Relaxed structures from a DFT study of an O vacancy near the interface of orthorhombic Hf0.5Zr0.5O2(100) on amorphous SiO2

They can include metastable forms and reference structures, such as a clean host or a free molecule. Learned potentials proposed many of the starting structures, and made any amorphous part.

A reaction's end (Hf25O173Si37Zr25), relaxed in r2SCAN:
260
Lattice="11.3069 0 0 0.0483 11.343 0 0 0 25.8547" pbc="T T T"
O 9.675 8.017 0.024
O 11.193 10.286 0.036
O 6.726 1.09 0.147
O 2.863 6.024 0.145
O 4.932 7.662 0.217
O 9.301 1.906 0.279
O 0.33 6.797 0.32
O 7.256 8.851 0.259
O 4.856 4.123 0.405
O 2.454 10.947 0.377
Zr 2.424 1.868 0.935
Hf 1.083 4.985 0.923
Zr 9.105 4.145 0.95
Hf 3.558 9.322 1.062
Zr 11.297 8.624 1.197
Zr 4.638 5.856 1.286
Zr 6.835 10.715 1.26
Hf 10.465 0.632 1.43
Hf 5.909 2.796 1.362
Hf 8.227 7.42 1.414
O 8.799 10.758 1.731
O 4.252 1.604 1.763
O 10.915 3.707 1.816
O 6.589 6.211 1.855
O 1.866 8.463 1.88
O 7.692 3.34 2.431
O 2.031 3.439 2.42
O 5.324 10.105 2.392
O 0.944 1.112 2.451
O 8.896 5.631 2.586
O 9.917 7.946 2.569
O 6.487 1.043 2.738
O 3.219 5.609 2.668
O 4.166 7.94 2.656
O 11.04 10.259 2.686
O 0.708 6.144 2.934
O 5.293 4.039 3.007
O 7.488 8.695 2.971
O 3.016 10.737 3.025
O 9.792 1.639 3.104
Zr 4.601 0.529 3.615
Zr 0.27 2.876 3.611
Zr 2.428 7.351 3.622
Zr 7.062 5.136 3.656
Zr 9.277 9.719 3.727
Hf 7.954 1.837 4.019
Hf 3.434 4.102 4.021
Hf 10.316 6.321 4.017
Hf 5.653 8.613 3.961
Hf 1.263 10.908 3.981
O 3.494 2.009 4.444
O 10.337 4.258 4.509
O 5.826 6.553 4.467
O 1.246 8.818 4.496
O 8.096 11.124 4.519
O 0.514 1.308 5.029
O 5.073 10.362 5.026
O 7.303 3.58 5.065
O 2.761 5.838 5.131
O 9.579 8.116 5.062
O 1.685 3.581 5.229
O 8.479 5.852 5.224
O 6.188 1.321 5.331
O 3.949 8.107 5.262
O 10.722 10.409 5.274
O 4.691 4.274 5.715
O 0.193 6.543 5.72
O 6.969 8.833 5.674
O 2.483 11.105 5.714
O 9.173 2.037 5.759
Zr 2.317 1.827 6.289
Zr 9.119 4.107 6.304
Zr 4.585 6.372 6.289
Zr 0.085 8.656 6.277
Zr 6.865 10.915 6.29
Hf 10.377 0.659 6.615
Hf 8.133 7.451 6.595
Hf 3.662 9.706 6.614
Hf 5.872 2.904 6.666
Hf 1.377 5.16 6.665
O 6.442 6.251 7.108
O 1.94 8.581 7.129
O 4.151 1.759 7.18
O 10.962 3.997 7.166
O 8.694 10.854 7.169
O 0.839 1.154 7.603
O 9.904 7.979 7.648
O 7.639 3.459 7.729
O 3.161 5.681 7.706
O 5.415 10.261 7.659
O 11.051 10.244 7.834
O 2.007 3.418 7.942
O 8.792 5.717 7.853
O 4.293 8.008 7.867
O 6.547 1.185 7.979
O 0.765 6.291 8.349
O 7.525 8.59 8.328
O 9.78 1.776 8.431
O 5.252 3.975 8.428
O 3.076 10.841 8.379
Zr 6.955 5.249 8.924
Zr 2.52 7.466 8.89
Zr 9.229 9.768 8.895
Zr 4.765 0.671 8.968
Zr 0.191 2.916 8.964
Hf 10.223 6.454 9.19
Hf 1.232 10.857 9.152
Hf 5.714 8.737 9.295
Hf 7.947 1.961 9.36
Hf 3.435 4.075 9.357
O 5.706 6.64 9.686
O 1.218 8.8 9.654
O 10.316 4.386 9.828
O 3.544 2 9.991
O 8.291 11.308 9.969
O 0.651 1.244 10.12
O 9.619 8.189 10.242
O 2.739 5.862 10.27
O 5.178 10.496 10.256
O 7.317 3.738 10.428
O 8.426 6.011 10.422
O 10.725 10.419 10.376
O 6.2 1.492 10.632
O 1.617 3.582 10.637
O 3.904 8.244 10.554
O 7.039 8.979 10.946
O 11.326 6.582 11.027
O 4.671 4.332 11.059
O 2.275 10.864 11.139
O 9.18 2.24 11.161
Zr 2.207 1.581 11.526
Zr 9.061 4.316 11.521
Zr 4.468 6.445 11.46
Zr 0.153 8.704 11.458
Hf 10.022 0.45 11.688
Zr 6.765 10.994 11.685
Hf 1.255 5.31 11.866
Hf 8.254 7.595 11.851
Hf 5.925 3.082 12.116
O 6.4 6.424 12.165
O 1.846 8.258 12.306
Hf 3.366 9.542 12.346
O 10.897 4.028 12.523
O 0.3 1.516 12.624
O 8.492 11.136 12.6
O 3.027 5.854 12.855
O 9.912 8.217 12.891
O 3.5 1.016 12.984
O 8.793 5.846 13.034
O 10.998 10.366 12.968
O 6.117 1.3 13.139
O 5.194 10.417 13.103
O 7.461 3.849 13.245
O 4.628 7.797 13.195
O 1.944 3.307 13.273
Si 0.328 2.913 13.415
O 7.307 8.336 13.54
O 4.574 3.46 13.598
Si 6.119 7.291 13.581
Si 4.83 0.535 13.793
O 0.816 5.883 13.794
Si 10.35 9.31 14.033
Si 7.807 5.191 14.174
O 2.709 9.896 14.21
Si 2.292 6.16 14.348
Si 3.202 3.545 14.404
O 6.483 6.072 14.627
O 0.311 8.743 14.844
O 11.139 2.736 14.887
O 9.197 9.605 15.127
O 2.917 4.923 15.192
O 2.544 7.477 15.226
Si 1.877 8.962 15.22
O 4.811 0.689 15.418
O 2.929 2.393 15.513
O 8.639 4.988 15.541
O 0.358 0.275 15.957
Si 11.094 1.764 16.172
Si 4.175 1.849 16.387
O 9.515 1.62 16.497
O 9.479 7.342 16.474
O 5.167 3.139 16.584
Si 9.184 8.938 16.618
O 1.765 9.571 16.743
Si 9.397 5.757 16.766
O 10.79 4.974 17.038
Si 0.501 10.502 17.159
O 0.532 2.596 17.351
O 7.75 9.145 17.396
O 10.416 9.671 17.393
O 7.595 3.096 17.473
Si 6.112 3.576 17.827
O 3.742 1.381 17.885
Si 8.937 2.306 17.861
Si 10.869 3.697 18.081
O 6.141 5.164 18.204
O 8.693 5.534 18.207
O 0.644 0.043 18.51
O 8.516 1.042 18.777
Si 7.061 8.919 18.874
O 5.611 2.728 19.111
Si 7.373 5.823 19.074
O 5.44 8.946 19.15
O 7.41 7.409 19.321
Si 4.309 1.804 19.363
O 0.237 4.157 19.469
O 1.038 6.722 19.645
O 7.665 10.079 19.823
O 0.786 9.315 19.882
Si 8.546 0.04 20.028
Si 0.331 10.841 19.992
O 4.765 0.476 20.138
O 3.112 8.282 20.314
O 10.078 10.876 20.323
O 3.324 2.587 20.396
Si 0.92 5.278 20.384
O 7.445 5.068 20.499
Si 1.523 8.038 20.467
Si 4.669 8.608 20.558
O 2.427 4.936 20.82
O 1.016 0.358 21.129
O 4.962 4.486 21.138
O 8.071 0.903 21.283
O 5.332 7.356 21.346
Si 3.495 3.889 21.379
O 4.85 9.793 21.648
Si 4.672 0.044 21.701
Si 6.468 4.587 21.699
O 0.072 5.442 21.755
O 0.981 7.888 21.994
O 6.973 3.151 22.208
O 3.283 0.443 22.366
Si 7.208 1.58 22.429
Si 1.704 0.63 22.551
O 5.82 0.774 22.57
Si 0.4 6.615 22.829
O 6.435 5.662 22.918
Si 5.48 6.978 22.917
O 3.343 3.687 22.99
O 1.384 2.117 23.117
O 4.056 6.726 23.624
O 10.368 6.826 23.699
O 1.25 10.912 23.678
O 8.093 1.452 23.781
O 1.588 6.255 23.848
O 6.2 8.181 23.758
Si 2.485 2.859 24.099
Si 2.806 6.976 24.658
O 3.3 1.757 24.939
O 2.642 8.501 25.166
Si 5.882 8.679 25.248
Si 7.922 1.936 25.284
Si 10.174 6.475 25.281
Si 1.147 11.112 25.263
O 1.848 3.605 25.448
O 10.67 4.822 25.51
O 7.428 3.435 25.649
O 5.209 10.11 25.611
O 0.593 1.241 25.773
O 8.629 5.926 25.825

A reaction's end (HHf25O173Si37Zr25, net moment 1 μB), relaxed in HSE06:
261
Lattice="11.3069 0 0 0.0483 11.343 0 0 0 25.8547" pbc="T T T"
O 9.69 8.001 0.044
O 2.881 6.011 0.141
O 11.213 10.26 0.066
O 6.742 1.086 0.182
O 4.955 7.657 0.237
O 9.312 1.908 0.286
O 0.35 6.797 0.323
O 7.271 8.857 0.271
O 4.891 4.146 0.416
O 2.463 10.943 0.381
Zr 2.417 1.849 0.947
Hf 1.098 4.984 0.944
Zr 9.116 4.144 0.967
Hf 3.568 9.313 1.064
Zr 11.3 8.602 1.222
Zr 4.646 5.856 1.299
Zr 6.838 10.708 1.28
Hf 10.463 0.618 1.439
Hf 5.913 2.801 1.377
Hf 8.228 7.413 1.423
O 4.241 1.63 1.783
O 10.914 3.732 1.845
O 8.792 10.767 1.754
O 6.587 6.22 1.881
O 1.869 8.478 1.892
O 7.691 3.346 2.443
O 2.02 3.426 2.433
O 5.322 10.109 2.401
O 0.934 1.11 2.455
O 8.888 5.63 2.6
O 9.908 7.948 2.58
O 3.204 5.606 2.655
O 4.16 7.937 2.666
O 11.029 10.251 2.699
O 6.476 1.043 2.752
O 0.709 6.178 2.937
O 5.296 4.065 3.009
O 7.491 8.714 2.969
O 3.019 10.763 3.032
O 9.798 1.651 3.104
Zr 4.593 0.529 3.616
Zr 0.262 2.868 3.616
Zr 2.426 7.348 3.621
Zr 7.06 5.138 3.663
Zr 9.272 9.715 3.735
Hf 7.955 1.835 4.027
Hf 3.433 4.101 4.02
Hf 10.314 6.32 4.027
Hf 5.655 8.614 3.967
Hf 1.262 10.903 3.986
O 3.519 2.016 4.463
O 10.358 4.266 4.526
O 5.844 6.561 4.481
O 1.266 8.82 4.508
O 8.117 11.13 4.534
O 0.523 1.306 5.025
O 5.079 10.369 5.025
O 7.31 3.584 5.065
O 2.767 5.84 5.12
O 9.583 8.118 5.065
O 1.692 3.574 5.231
O 8.486 5.847 5.229
O 6.21 1.318 5.346
O 3.962 8.103 5.27
O 10.73 10.4 5.277
O 4.7 4.291 5.71
O 0.203 6.56 5.716
O 6.982 8.85 5.667
O 2.493 11.12 5.711
O 9.188 2.054 5.754
Zr 2.319 1.824 6.284
Zr 9.12 4.106 6.304
Zr 4.585 6.368 6.286
Zr 0.087 8.655 6.275
Zr 6.868 10.913 6.289
Hf 10.376 0.659 6.613
Hf 8.131 7.454 6.596
Hf 3.661 9.707 6.613
Hf 5.869 2.907 6.665
Hf 1.375 5.161 6.66
O 6.435 6.271 7.115
O 1.933 8.602 7.137
O 4.143 1.783 7.189
O 10.955 4.02 7.176
O 8.688 10.873 7.181
O 0.837 1.165 7.589
O 9.904 7.987 7.643
O 5.415 10.269 7.646
O 7.637 3.467 7.721
O 3.155 5.694 7.691
O 8.781 5.723 7.849
O 11.045 10.249 7.829
O 1.997 3.428 7.938
O 4.281 8.016 7.87
O 6.533 1.195 7.981
O 0.77 6.308 8.337
O 7.532 8.61 8.318
O 9.788 1.795 8.42
O 5.257 3.998 8.417
O 3.082 10.86 8.368
Zr 6.951 5.252 8.915
Zr 2.514 7.467 8.881
Zr 9.236 9.769 8.885
Zr 4.758 0.674 8.957
Zr 0.191 2.916 8.952
Hf 1.236 10.854 9.146
Hf 10.223 6.449 9.182
Hf 5.717 8.74 9.286
Hf 7.947 1.962 9.351
Hf 3.436 4.072 9.35
O 5.72 6.649 9.684
O 1.23 8.804 9.656
O 10.332 4.389 9.831
O 3.559 2.004 9.997
O 8.322 11.316 9.973
O 0.666 1.25 10.097
O 9.617 8.19 10.228
O 5.196 10.507 10.231
O 2.747 5.865 10.252
O 7.323 3.743 10.411
O 8.433 6.005 10.41
O 10.732 10.416 10.363
O 3.907 8.242 10.549
O 6.214 1.492 10.622
O 1.627 3.579 10.628
O 7.043 8.996 10.936
O 4.678 4.349 11.042
O 11.334 6.592 11.008
O 9.178 2.251 11.144
O 2.288 10.879 11.124
Zr 4.467 6.448 11.442
Zr 0.138 8.702 11.441
Zr 2.199 1.58 11.512
Zr 9.06 4.314 11.504
Hf 9.996 0.448 11.666
Zr 6.754 11.002 11.674
Hf 8.244 7.595 11.834
Hf 1.249 5.305 11.851
Hf 5.92 3.086 12.097
O 6.393 6.43 12.149
O 1.821 8.28 12.296
Hf 3.351 9.537 12.343
O 10.888 4.026 12.515
O 0.293 1.52 12.591
O 8.467 11.162 12.59
O 3.017 5.867 12.829
O 9.905 8.216 12.872
O 10.97 10.365 12.942
O 3.476 1.025 12.978
O 8.785 5.842 13.009
O 6.094 1.306 13.118
O 5.177 10.433 13.075
O 7.456 3.854 13.222
O 4.624 7.793 13.177
O 1.926 3.306 13.273
Si 0.314 2.904 13.402
O 7.299 8.332 13.522
O 4.558 3.461 13.567
Si 6.113 7.291 13.563
Si 4.809 0.545 13.775
O 0.817 5.88 13.772
Si 10.338 9.31 14.013
Si 7.8 5.195 14.149
O 2.707 9.891 14.208
Si 2.288 6.166 14.324
Si 3.196 3.551 14.385
O 6.477 6.072 14.604
O 0.3 8.758 14.826
O 11.101 2.702 14.862
O 9.188 9.604 15.107
O 2.923 4.934 15.165
O 2.523 7.479 15.211
Si 1.863 8.966 15.211
O 4.8 0.694 15.399
O 2.938 2.413 15.507
O 8.629 5 15.518
O 0.343 0.283 15.97
Si 11.074 1.769 16.176
Si 4.179 1.855 16.374
O 9.506 1.621 16.536
O 9.468 7.349 16.456
O 5.185 3.13 16.571
Si 9.17 8.94 16.597
Si 9.384 5.767 16.744
O 1.742 9.573 16.733
O 10.779 4.995 17.02
Si 0.482 10.502 17.159
O 0.521 2.623 17.33
O 7.731 9.14 17.365
O 10.396 9.672 17.378
O 7.597 3.101 17.498
Si 6.109 3.578 17.822
O 3.74 1.392 17.87
Si 8.947 2.333 17.891
Si 10.872 3.728 18.069
O 6.131 5.167 18.187
O 8.678 5.543 18.181
O 0.619 0.038 18.515
Si 7.053 8.923 18.847
O 8.549 1.109 18.861
O 5.59 2.741 19.102
Si 7.362 5.831 19.051
O 5.439 8.949 19.151
O 7.401 7.415 19.294
Si 4.295 1.812 19.351
O 0.253 4.198 19.446
O 1.089 6.74 19.655
O 7.668 10.091 19.771
O 0.803 9.323 19.882
Si 8.548 0.035 20.048
Si 0.32 10.836 19.999
O 4.744 0.484 20.128
O 10.069 10.844 20.332
O 3.319 2.587 20.394
Si 0.944 5.296 20.381
O 3.126 8.324 20.361
O 7.432 5.082 20.477
Si 1.541 8.059 20.484
Si 4.69 8.63 20.575
O 2.44 4.929 20.825
O 0.984 0.356 21.146
O 4.968 4.46 21.177
O 8.046 0.82 21.34
Si 3.495 3.875 21.392
O 5.34 7.375 21.363
O 4.91 9.822 21.648
Si 4.664 0.066 21.693
Si 6.486 4.588 21.693
O 0.092 5.464 21.748
H 10.13 2.896 21.903
O 0.968 7.909 21.997
O 7.034 3.159 22.177
O 3.259 0.406 22.354
Si 7.202 1.587 22.438
Si 1.688 0.609 22.564
O 5.774 0.852 22.562
Si 0.41 6.628 22.832
O 6.461 5.668 22.906
Si 5.502 6.979 22.926
O 3.317 3.664 22.996
O 1.377 2.089 23.143
O 4.087 6.715 23.641
O 10.383 6.811 23.714
O 1.244 10.892 23.695
O 8.063 1.453 23.802
O 1.611 6.28 23.836
O 6.217 8.175 23.777
Si 2.475 2.839 24.117
Si 2.831 6.97 24.662
O 3.294 1.748 24.96
O 2.68 8.492 25.176
Si 7.926 1.934 25.306
Si 10.191 6.466 25.298
Si 5.899 8.675 25.264
Si 1.151 11.094 25.278
O 1.846 3.584 25.472
O 10.681 4.821 25.539
O 5.228 10.103 25.631
O 7.44 3.431 25.676
O 0.593 1.219 25.786
O 8.646 5.916 25.847

A reaction's end (HHf25O173Si37Zr25, net moment 1 μB), relaxed in HSE06:
261
Lattice="11.3069 0 0 0.0483 11.343 0 0 0 25.8547" pbc="T T T"
O 9.711 7.964 -0.001
O 2.908 5.992 0.149
O 11.207 10.247 0.052
O 6.75 1.06 0.177
O 4.982 7.641 0.242
O 9.32 1.874 0.27
O 0.379 6.78 0.3
O 7.292 8.848 0.259
O 4.922 4.137 0.401
O 2.46 10.905 0.36
Zr 2.415 1.825 0.966
Zr 9.129 4.115 0.951
Hf 1.119 4.98 0.976
Hf 3.57 9.273 1.034
Zr 11.299 8.582 1.199
Zr 4.657 5.832 1.307
Zr 6.836 10.686 1.287
Hf 10.462 0.597 1.442
Hf 5.921 2.779 1.361
Hf 8.239 7.385 1.392
O 4.245 1.621 1.791
O 8.792 10.748 1.756
O 10.92 3.708 1.85
O 6.603 6.2 1.869
O 1.869 8.456 1.872
O 7.687 3.325 2.429
O 5.314 10.087 2.402
O 0.926 1.087 2.465
O 2.017 3.393 2.459
O 3.179 5.578 2.638
O 8.895 5.605 2.585
O 9.904 7.928 2.554
O 6.474 1.02 2.75
O 4.157 7.909 2.656
O 11.029 10.225 2.691
O 0.7 6.161 2.928
O 5.288 4.063 2.993
O 7.487 8.691 2.953
O 3.01 10.758 3.035
O 9.789 1.631 3.102
Zr 4.587 0.51 3.617
Zr 0.252 2.846 3.623
Zr 2.423 7.33 3.613
Zr 7.061 5.119 3.651
Zr 9.263 9.694 3.721
Hf 7.947 1.813 4.024
Hf 3.426 4.08 4.017
Hf 10.303 6.301 4.019
Hf 5.652 8.593 3.959
Hf 1.253 10.882 3.986
O 3.518 1.998 4.474
O 10.35 4.25 4.527
O 5.836 6.539 4.47
O 1.259 8.796 4.5
O 8.109 11.106 4.531
O 0.511 1.283 5.032
O 9.574 8.094 5.05
O 5.069 10.346 5.025
O 7.3 3.563 5.055
O 2.757 5.819 5.109
O 1.685 3.552 5.239
O 8.475 5.827 5.22
O 6.202 1.296 5.348
O 3.953 8.083 5.262
O 10.719 10.378 5.273
O 4.691 4.272 5.709
O 0.192 6.54 5.711
O 6.973 8.829 5.66
O 2.479 11.099 5.715
O 9.179 2.034 5.751
Zr 2.305 1.802 6.288
Zr 9.104 4.085 6.3
Zr 4.571 6.348 6.28
Zr 0.074 8.633 6.269
Zr 6.852 10.89 6.288
Hf 10.363 0.637 6.612
Hf 8.118 7.432 6.589
Hf 3.647 9.684 6.611
Hf 5.852 2.885 6.665
Hf 1.359 5.14 6.658
O 6.42 6.254 7.111
O 1.918 8.578 7.132
O 4.125 1.765 7.195
O 10.938 4 7.175
O 8.672 10.856 7.179
O 0.82 1.146 7.598
O 9.887 7.969 7.636
O 5.398 10.249 7.647
O 7.617 3.448 7.716
O 3.137 5.676 7.683
O 8.767 5.702 7.841
O 11.028 10.229 7.827
O 1.976 3.41 7.948
O 4.263 7.995 7.868
O 6.508 1.176 7.989
O 0.751 6.289 8.336
O 7.514 8.589 8.315
O 9.766 1.779 8.416
O 5.235 3.979 8.418
O 3.062 10.838 8.368
Zr 6.931 5.235 8.912
Zr 2.493 7.443 8.88
Zr 9.216 9.752 8.882
Zr 4.73 0.654 8.964
Zr 0.168 2.895 8.953
Hf 10.204 6.433 9.178
Hf 1.215 10.837 9.15
Hf 5.698 8.72 9.284
Hf 7.923 1.942 9.351
Hf 3.418 4.046 9.357
O 5.697 6.628 9.684
O 1.21 8.784 9.655
O 10.318 4.374 9.832
O 3.526 1.981 10.003
O 8.299 11.297 9.969
O 0.624 1.23 10.111
O 9.597 8.172 10.226
O 5.166 10.485 10.237
O 2.723 5.839 10.252
O 7.297 3.725 10.409
O 8.408 5.991 10.394
O 10.708 10.393 10.358
O 3.887 8.217 10.547
O 6.192 1.474 10.639
O 1.602 3.553 10.647
O 7.021 8.983 10.933
O 4.661 4.327 11.047
O 11.305 6.572 11.013
O 9.157 2.236 11.134
O 2.26 10.866 11.119
Zr 4.443 6.421 11.447
Zr 0.115 8.683 11.443
Zr 2.153 1.572 11.527
Zr 9.034 4.298 11.49
Hf 9.976 0.434 11.658
Zr 6.729 10.986 11.681
Hf 8.223 7.582 11.828
Hf 1.209 5.276 11.862
Hf 5.895 3.067 12.116
O 6.374 6.41 12.148
O 1.802 8.259 12.287
Hf 3.332 9.518 12.31
O 10.838 4.006 12.54
O 0.248 1.507 12.615
O 8.444 11.155 12.588
O 2.984 5.836 12.83
O 9.871 8.223 12.883
O 10.958 10.357 12.93
O 3.441 1.015 12.974
O 8.77 5.835 12.978
O 6.055 1.29 13.143
O 5.145 10.415 13.067
O 7.445 3.84 13.229
O 4.605 7.759 13.181
O 1.847 3.291 13.318
Si 0.233 2.879 13.45
O 7.277 8.319 13.52
O 4.502 3.446 13.559
Si 6.099 7.268 13.564
Si 4.763 0.519 13.779
O 0.783 5.875 13.774
Si 10.316 9.325 14.014
Si 7.812 5.188 14.139
O 2.689 9.88 14.172
Si 2.257 6.151 14.324
Si 3.147 3.535 14.391
O 6.488 6.054 14.607
O 0.28 8.765 14.822
O 10.924 2.658 14.885
O 9.192 9.681 15.123
O 2.883 4.918 15.175
O 2.503 7.47 15.195
Si 1.852 8.96 15.182
O 4.724 0.646 15.406
O 2.873 2.381 15.491
O 8.705 5.024 15.473
O 0.389 0.372 16.026
Si 11.074 1.836 16.277
Si 4.104 1.819 16.366
O 9.42 7.432 16.433
O 5.122 3.09 16.507
Si 9.189 9.027 16.622
Si 9.454 5.841 16.668
O 1.771 9.587 16.694
O 9.608 1.582 16.877
O 10.966 5.277 16.87
Si 0.549 10.541 17.16
O 0.616 2.795 17.262
O 7.537 2.966 17.408
O 7.783 9.237 17.444
O 10.45 9.73 17.382
Si 6.072 3.522 17.736
O 3.655 1.419 17.877
Si 11.242 4.094 17.982
Si 8.615 1.986 18.077
O 6.175 5.107 18.055
O 8.752 5.508 18.085
O 0.81 0.012 18.529
O 7.904 0.643 18.651
Si 7.403 5.754 18.92
Si 7.105 8.887 18.901
O 5.529 2.763 19.05
O 7.294 7.322 19.15
H 9.299 2.624 19.208
O 0.94 4.544 19.157
O 5.512 9.105 19.233
Si 4.219 1.872 19.347
O 1.459 7.041 19.715
O 7.902 9.758 20.013
Si 0.298 11.003 20.003
Si 8.454 11.27 20.017
O 4.656 0.555 20.147
O 10.044 11.296 20.084
O 0.57 9.439 20.154
Si 1.322 5.555 20.329
O 3.282 2.7 20.398
O 7.499 5.042 20.359
O 3.138 8.896 20.525
Si 1.62 8.35 20.648
Si 4.752 8.879 20.669
O 2.744 5.168 20.957
O 0.949 0.516 21.163
O 7.907 0.781 21.274
O 5.139 4.303 21.251
O 5.223 7.503 21.379
Si 3.607 3.918 21.454
O 0.273 5.59 21.575
Si 4.681 0.222 21.735
Si 6.653 4.604 21.661
O 5.172 10.022 21.745
O 1.113 7.989 22.146
O 7.341 3.253 22.203
O 3.241 0.413 22.381
Si 7.241 1.664 22.417
O 5.702 1.186 22.537
Si 1.675 0.675 22.581
O 6.577 5.78 22.776
Si 0.507 6.628 22.811
Si 5.524 7.012 22.893
O 3.373 3.666 23.042
O 1.392 2.145 23.192
O 4.163 6.637 23.664
O 10.452 6.723 23.671
O 1.212 10.93 23.679
O 8.068 1.387 23.784
O 1.673 6.194 23.826
O 6.225 8.196 23.768
Si 2.518 2.853 24.158
Si 2.88 6.915 24.649
O 3.313 1.733 24.987
O 2.723 8.447 25.138
Si 7.936 1.895 25.287
Si 10.227 6.426 25.268
Si 5.914 8.666 25.262
Si 1.143 11.09 25.269
O 1.887 3.574 25.524
O 10.711 4.79 25.55
O 7.457 3.397 25.648
O 5.237 10.09 25.636
O 0.597 1.208 25.801
O 8.671 5.884 25.821
